Relaxed crystal structures

SrCaAuN (Cmcm), relaxed in r2SCAN:
{"group": "Cmcm", "cell": {"a": 3.701, "b": 18.985, "c": 4.934}, "sites": [["Sr", "4c", 0, 0.1042, 0.25], ["Ca", "4c", 0, 0.2804, 0.25], ["Au", "4c", 0, 0.4586, 0.25], ["N", "4c", 0, 0.6977, 0.25]]}

Sr2NH (R-3m), relaxed in r2SCAN:
{"group": "R-3m", "cell": {"a": 3.806, "c": 18.932}, "sites": [["Sr", "6c", 0, 0, 0.2615], ["N", "3a", 0, 0, 0], ["H", "3b", 0, 0, 0.5]]}

SrGaPbH (P3m1), relaxed in r2SCAN:
{"group": "P3m1", "cell": {"a": 4.528, "c": 5.172}, "sites": [["Sr", "1a", 0, 0, 0], ["Ga", "1c", "2/3", "1/3", 0.6121], ["Pb", "1b", "1/3", "2/3", 0.4476], ["H", "1c", "2/3", "1/3", 0.9436]]}

Sr2HgPb (Fm-3m), relaxed in r2SCAN:
{"group": "Fm-3m", "cell": {"a": 8.102}, "sites": [["Sr", "8c", 0.25, 0.25, 0.25], ["Hg", "4a", 0, 0, 0], ["Pb", "4b", 0.5, 0.5, 0.5]]}

Sr4HgCdPb2 (P4/mmm), relaxed in r2SCAN:
{"group": "P4/mmm", "cell": {"a": 5.739, "c": 8.099}, "sites": [["Sr", "4i", 0, 0.5, 0.2519], ["Cd", "1a", 0, 0, 0], ["Hg", "1d", 0.5, 0.5, 0.5], ["Pb", "1c", 0.5, 0.5, 0], ["Pb", "1b", 0, 0, 0.5]]}

Sr4HgCdSn2 (P4/mmm), relaxed in r2SCAN:
{"group": "P4/mmm", "cell": {"a": 5.692, "c": 8.067}, "sites": [["Sr", "4i", 0, 0.5, 0.2521], ["Cd", "1a", 0, 0, 0], ["Hg", "1d", 0.5, 0.5, 0.5], ["Sn", "1c", 0.5, 0.5, 0], ["Sn", "1b", 0, 0, 0.5]]}

Sr4HgCdPb2 (R-3m), relaxed in r2SCAN:
{"group": "R-3m", "cell": {"a": 5.734, "c": 28.087}, "sites": [["Sr", "6c", 0, 0, 0.1258], ["Sr", "6c", 0, 0, 0.3759], ["Cd", "3a", 0, 0, 0], ["Hg", "3b", 0, 0, 0.5], ["Pb", "6c", 0, 0, 0.2507]]}

Sr4HgCdSn2 (R-3m), relaxed in r2SCAN:
{"group": "R-3m", "cell": {"a": 5.705, "c": 27.945}, "sites": [["Sr", "6c", 0, 0, 0.1257], ["Sr", "6c", 0, 0, 0.3757], ["Cd", "3a", 0, 0, 0], ["Hg", "3b", 0, 0, 0.5], ["Sn", "6c", 0, 0, 0.2506]]}

Sr2CdSn (Fm-3m), relaxed in r2SCAN:
{"group": "Fm-3m", "cell": {"a": 8.071}, "sites": [["Sr", "8c", 0.25, 0.25, 0.25], ["Cd", "4a", 0, 0, 0], ["Sn", "4b", 0.5, 0.5, 0.5]]}
